Relaxed structures from a DFT study of atomic H adsorbed on Rh(111) precovered with 9.9 CO per nm²

They can include metastable forms and reference structures, such as a clean host or a free molecule. Learned potentials proposed many of the starting structures, and made any amorphous part.

A slab (C10HO10Rh64), relaxed in rev-vdW-DF2 with the first 32 atoms held:
85
Lattice="10.7803 0 0 -5.3901 9.336 0 0 0 22.5" pbc="T T F"
Rh 0 1.556 6
Rh 2.695 1.556 6
Rh 5.39 1.556 6
Rh 8.085 1.556 6
Rh -1.347 3.89 6
Rh 1.347 3.89 6
Rh 4.043 3.89 6
Rh 6.738 3.89 6
Rh -2.695 6.224 6
Rh 0 6.224 6
Rh 2.695 6.224 6
Rh 5.39 6.224 6
Rh -4.043 8.558 6
Rh -1.348 8.558 6
Rh 1.348 8.558 6
Rh 4.043 8.558 6
Rh 1.347 0.778 8.2
Rh 4.043 0.778 8.2
Rh 6.738 0.778 8.2
Rh 9.433 0.778 8.2
Rh 0 3.112 8.2
Rh 2.695 3.112 8.2
Rh 5.39 3.112 8.2
Rh 8.085 3.112 8.2
Rh -1.347 5.446 8.2
Rh 1.347 5.446 8.2
Rh 4.043 5.446 8.2
Rh 6.738 5.446 8.2
Rh -2.695 7.78 8.2
Rh 0 7.78 8.2
Rh 2.695 7.78 8.2
Rh 5.39 7.78 8.2
Rh 2.69 0.01 10.371
Rh 5.377 0.006 10.36
Rh 8.081 0.01 10.367
Rh 10.775 0.005 10.359
Rh 1.35 2.334 10.375
Rh 4.032 2.337 10.376
Rh 6.741 2.335 10.378
Rh 9.423 2.339 10.378
Rh -0.006 4.672 10.382
Rh 2.686 4.673 10.357
Rh 5.388 4.672 10.383
Rh 8.077 4.676 10.361
Rh -1.344 6.997 10.377
Rh 1.338 6.999 10.37
Rh 4.047 6.997 10.372
Rh 6.73 6.998 10.377
Rh -0.005 1.574 12.635
Rh 5.39 1.572 12.636
Rh -1.351 3.89 12.644
Rh 1.336 3.885 12.644
Rh 4.039 3.891 12.642
Rh 6.726 3.885 12.645
Rh -2.701 6.212 12.597
Rh 2.687 6.236 12.581
Rh -4.056 8.565 12.597
Rh -1.347 8.562 12.602
Rh 1.361 8.552 12.578
Rh 4.018 8.554 12.584
Rh 2.691 1.541 12.66
Rh 8.082 1.526 12.666
Rh 0.009 6.249 12.665
Rh 5.369 6.251 12.664
H -2.699 7.785 13.602
C 2.685 4.669 14.031
C -5.385 9.334 14.004
C -0.019 9.334 14.003
C -0.026 3.13 14.097
C 5.384 3.126 14.095
C -2.709 4.694 14.054
C 2.684 1.481 14.515
C 8.075 1.46 14.52
C 0.006 6.296 14.518
C 5.348 6.297 14.518
O -2.708 4.747 15.233
O 2.685 4.779 15.208
O 0.037 9.269 15.183
O 5.35 9.271 15.184
O -0.019 3.122 15.275
O 5.375 3.12 15.272
O 2.684 1.445 15.661
O 8.074 1.436 15.666
O -0.005 6.307 15.665
O 5.347 6.308 15.664

A slab (C10HO10Rh64), relaxed in rev-vdW-DF2 with the first 32 atoms held:
85
Lattice="10.7803 0 0 -5.3901 9.336 0 0 0 22.5" pbc="T T F"
Rh 0 1.556 6
Rh 2.695 1.556 6
Rh 5.39 1.556 6
Rh 8.085 1.556 6
Rh -1.347 3.89 6
Rh 1.347 3.89 6
Rh 4.043 3.89 6
Rh 6.738 3.89 6
Rh -2.695 6.224 6
Rh 0 6.224 6
Rh 2.695 6.224 6
Rh 5.39 6.224 6
Rh -4.043 8.558 6
Rh -1.348 8.558 6
Rh 1.348 8.558 6
Rh 4.043 8.558 6
Rh 1.347 0.778 8.2
Rh 4.043 0.778 8.2
Rh 6.738 0.778 8.2
Rh 9.433 0.778 8.2
Rh 0 3.112 8.2
Rh 2.695 3.112 8.2
Rh 5.39 3.112 8.2
Rh 8.085 3.112 8.2
Rh -1.347 5.446 8.2
Rh 1.347 5.446 8.2
Rh 4.043 5.446 8.2
Rh 6.738 5.446 8.2
Rh -2.695 7.78 8.2
Rh 0 7.78 8.2
Rh 2.695 7.78 8.2
Rh 5.39 7.78 8.2
Rh -0.005 0.008 10.369
Rh 2.692 0.004 10.357
Rh 5.379 0.008 10.365
Rh 8.082 0.001 10.375
Rh 1.348 2.336 10.364
Rh 4.039 2.34 10.366
Rh 6.742 2.335 10.385
Rh 9.424 2.337 10.386
Rh -0.007 4.678 10.384
Rh 2.687 4.675 10.359
Rh 5.389 4.676 10.382
Rh 8.076 4.677 10.366
Rh -1.348 7 10.374
Rh 1.34 7.001 10.376
Rh 4.044 7.002 10.374
Rh 6.735 7.003 10.376
Rh 2.688 1.556 12.494
Rh -1.339 3.884 12.633
Rh 1.353 3.885 12.647
Rh 6.723 3.88 12.634
Rh -2.698 6.223 12.589
Rh 2.69 6.223 12.638
Rh 5.398 6.251 12.65
Rh 1.363 8.547 12.586
Rh 4.016 8.548 12.591
Rh -4.067 8.591 12.638
Rh -1.336 8.591 12.628
Rh 8.082 1.536 12.669
Rh 0.023 1.568 12.71
Rh 5.364 1.567 12.707
Rh 4.029 3.888 12.663
Rh -0.018 6.252 12.666
H -2.698 7.803 13.592
C -2.707 4.689 14.035
C 2.681 7.805 14.04
C -0.003 3.164 14.116
C 5.354 3.167 14.12
C 2.693 4.633 14.088
C 0.593 0.282 14.193
C 4.808 0.272 14.184
C 8.07 1.531 14.524
C -0.089 6.378 14.516
C 5.455 6.385 14.501
O -2.704 4.746 15.214
O 2.68 7.858 15.219
O -0.01 3.21 15.291
O 5.374 3.202 15.295
O 2.681 4.676 15.265
O 0.564 0.232 15.363
O 4.842 0.213 15.353
O 5.489 6.454 15.645
O 8.067 1.541 15.67
O -0.126 6.446 15.659

A slab (C10HO10Rh64), relaxed in rev-vdW-DF2 with the first 32 atoms held:
85
Lattice="10.7803 0 0 -5.3901 9.336 0 0 0 22.5" pbc="T T F"
Rh 0 1.556 6
Rh 2.695 1.556 6
Rh 5.39 1.556 6
Rh 8.085 1.556 6
Rh -1.347 3.89 6
Rh 1.347 3.89 6
Rh 4.043 3.89 6
Rh 6.738 3.89 6
Rh -2.695 6.224 6
Rh 0 6.224 6
Rh 2.695 6.224 6
Rh 5.39 6.224 6
Rh -4.043 8.558 6
Rh -1.348 8.558 6
Rh 1.348 8.558 6
Rh 4.043 8.558 6
Rh 1.347 0.778 8.2
Rh 4.043 0.778 8.2
Rh 6.738 0.778 8.2
Rh 9.433 0.778 8.2
Rh 0 3.112 8.2
Rh 2.695 3.112 8.2
Rh 5.39 3.112 8.2
Rh 8.085 3.112 8.2
Rh -1.347 5.446 8.2
Rh 1.347 5.446 8.2
Rh 4.043 5.446 8.2
Rh 6.738 5.446 8.2
Rh -2.695 7.78 8.2
Rh 0 7.78 8.2
Rh 2.695 7.78 8.2
Rh 5.39 7.78 8.2
Rh 2.691 0.005 10.355
Rh 5.381 0.005 10.361
Rh 8.081 0.002 10.377
Rh 10.773 0.005 10.373
Rh 1.347 2.336 10.364
Rh 4.038 2.339 10.363
Rh 6.749 2.334 10.38
Rh 9.428 2.337 10.383
Rh -0.004 4.674 10.38
Rh 2.688 4.677 10.362
Rh 5.389 4.678 10.383
Rh 8.077 4.676 10.366
Rh -1.343 6.996 10.372
Rh 1.339 7.001 10.383
Rh 4.042 7.003 10.375
Rh 6.734 7.002 10.376
Rh 2.694 1.551 12.49
Rh -1.335 3.882 12.634
Rh 6.728 3.885 12.633
Rh -2.696 6.222 12.596
Rh 2.691 6.228 12.642
Rh 4.009 8.547 12.592
Rh -4.059 8.59 12.641
Rh -1.345 8.586 12.604
Rh 1.345 8.562 12.639
Rh 8.096 1.546 12.665
Rh 0.028 1.565 12.714
Rh 5.372 1.576 12.658
Rh 1.357 3.884 12.65
Rh 4.035 3.884 12.665
Rh -0.021 6.239 12.663
Rh 5.396 6.252 12.65
H -2.703 7.805 13.601
C 8.061 4.683 14.037
C 5.25 0.062 14.072
C 5.318 3.098 14.115
C 0.016 3.154 14.118
C 2.699 4.625 14.089
C 2.683 7.801 14.066
C 0.609 0.284 14.197
C 8.133 1.541 14.521
C -0.072 6.296 14.517
C 5.461 6.369 14.503
O 5.253 0.017 15.249
O -2.714 4.731 15.216
O 2.735 7.83 15.244
O 5.356 3.118 15.289
O 0.004 3.2 15.293
O 2.692 4.668 15.266
O 0.579 0.23 15.366
O 5.502 6.429 15.647
O 8.153 1.544 15.666
O -0.095 6.327 15.662

A slab (C10HO10Rh64), relaxed in rev-vdW-DF2 with the first 32 atoms held:
85
Lattice="10.7803 0 0 -5.3901 9.336 0 0 0 22.5" pbc="T T F"
Rh 0 1.556 6
Rh 2.695 1.556 6
Rh 5.39 1.556 6
Rh 8.085 1.556 6
Rh -1.347 3.89 6
Rh 1.347 3.89 6
Rh 4.043 3.89 6
Rh 6.738 3.89 6
Rh -2.695 6.224 6
Rh 0 6.224 6
Rh 2.695 6.224 6
Rh 5.39 6.224 6
Rh -4.043 8.558 6
Rh -1.348 8.558 6
Rh 1.348 8.558 6
Rh 4.043 8.558 6
Rh 1.347 0.778 8.2
Rh 4.043 0.778 8.2
Rh 6.738 0.778 8.2
Rh 9.433 0.778 8.2
Rh 0 3.112 8.2
Rh 2.695 3.112 8.2
Rh 5.39 3.112 8.2
Rh 8.085 3.112 8.2
Rh -1.347 5.446 8.2
Rh 1.347 5.446 8.2
Rh 4.043 5.446 8.2
Rh 6.738 5.446 8.2
Rh -2.695 7.78 8.2
Rh 0 7.78 8.2
Rh 2.695 7.78 8.2
Rh 5.39 7.78 8.2
Rh 2.685 0.005 10.354
Rh 5.393 0.002 10.378
Rh 8.077 0.008 10.359
Rh 10.77 0.002 10.378
Rh -1.343 2.329 10.386
Rh 1.342 2.337 10.365
Rh 4.045 2.336 10.366
Rh 6.73 2.33 10.387
Rh -2.7 4.676 10.378
Rh -0.012 4.673 10.358
Rh 2.691 4.679 10.37
Rh 5.384 4.673 10.356
Rh -1.353 7.004 10.371
Rh 1.354 7.002 10.381
Rh 4.032 7.005 10.38
Rh 6.736 7.001 10.37
Rh 2.689 1.576 12.549
Rh 8.084 1.562 12.642
Rh -1.357 3.883 12.638
Rh 1.354 3.884 12.576
Rh 4.031 3.889 12.582
Rh 6.742 3.885 12.639
Rh -0.001 6.232 12.638
Rh 5.389 6.233 12.637
Rh -4.064 8.546 12.611
Rh -1.334 8.55 12.608
Rh 1.344 8.559 12.64
Rh 4.038 8.561 12.64
Rh 0.045 1.562 12.674
Rh 5.338 1.567 12.671
Rh -2.699 6.245 12.66
Rh 2.695 6.191 12.667
H 2.697 0.008 13.56
C -0.009 4.672 14.023
C 5.393 4.668 14.027
C 8.079 0.014 14.072
C 8.075 3.096 14.094
C -0.011 7.804 14.075
C 5.381 7.812 14.08
C 0.241 1.581 14.517
C 5.133 1.577 14.513
C 2.688 6.14 14.52
C -2.705 6.297 14.514
O 0.077 4.618 15.201
O 5.312 4.62 15.205
O 8.08 0.013 15.251
O 8.075 3.105 15.271
O -0.051 7.823 15.254
O 5.416 7.825 15.258
O 0.357 1.582 15.659
O 5.019 1.576 15.655
O 2.688 6.127 15.666
O -2.706 6.314 15.661

A slab (C10HO10Rh64), relaxed in rev-vdW-DF2 with the first 32 atoms held:
85
Lattice="10.7803 0 0 -5.3901 9.336 0 0 0 22.5" pbc="T T F"
Rh 0 1.556 6
Rh 2.695 1.556 6
Rh 5.39 1.556 6
Rh 8.085 1.556 6
Rh -1.347 3.89 6
Rh 1.347 3.89 6
Rh 4.043 3.89 6
Rh 6.738 3.89 6
Rh -2.695 6.224 6
Rh 0 6.224 6
Rh 2.695 6.224 6
Rh 5.39 6.224 6
Rh -4.043 8.558 6
Rh -1.348 8.558 6
Rh 1.348 8.558 6
Rh 4.043 8.558 6
Rh 1.347 0.778 8.2
Rh 4.043 0.778 8.2
Rh 6.738 0.778 8.2
Rh 9.433 0.778 8.2
Rh 0 3.112 8.2
Rh 2.695 3.112 8.2
Rh 5.39 3.112 8.2
Rh 8.085 3.112 8.2
Rh -1.347 5.446 8.2
Rh 1.347 5.446 8.2
Rh 4.043 5.446 8.2
Rh 6.738 5.446 8.2
Rh -2.695 7.78 8.2
Rh 0 7.78 8.2
Rh 2.695 7.78 8.2
Rh 5.39 7.78 8.2
Rh 2.69 0.004 10.375
Rh 5.383 0.001 10.367
Rh 8.082 0.005 10.386
Rh 10.776 0.003 10.369
Rh 1.351 2.327 10.383
Rh 4.035 2.334 10.376
Rh 6.735 2.336 10.371
Rh 9.427 2.335 10.386
Rh -2.699 4.673 10.367
Rh -0.001 4.668 10.365
Rh 2.689 4.672 10.358
Rh 5.386 4.674 10.376
Rh -1.344 7 10.356
Rh 1.347 7.003 10.365
Rh 4.051 7.003 10.383
Rh 6.732 7.004 10.375
Rh -0.012 6.231 12.492
Rh -0.004 1.575 12.634
Rh 5.382 1.583 12.594
Rh 8.058 1.572 12.648
Rh 4.034 3.895 12.627
Rh 6.71 3.884 12.593
Rh -2.681 6.198 12.631
Rh -4.051 8.563 12.586
Rh -1.318 8.558 12.631
Rh 4.024 8.552 12.634
Rh 2.707 1.534 12.668
Rh -1.336 3.91 12.727
Rh 1.342 3.901 12.651
Rh 2.683 6.224 12.651
Rh 5.415 6.225 12.668
Rh 1.336 8.538 12.727
H -2.689 7.777 13.592
C 5.401 3.106 14.04
C -5.389 9.335 14.035
C 0.042 3.111 14.121
C 2.661 4.688 14.078
C 2.716 7.745 14.121
C -2.15 5.058 14.197
C -0.065 8.672 14.197
C 2.777 1.417 14.518
C 8.044 1.581 14.506
C 5.552 6.222 14.518
O 5.436 3.086 15.22
O -5.331 9.301 15.213
O 0.077 3.077 15.296
O 2.7 4.665 15.255
O 2.763 7.731 15.296
O -2.211 5.079 15.366
O -0.114 8.716 15.366
O 2.82 1.349 15.662
O 8.054 1.576 15.652
O 5.634 6.219 15.662
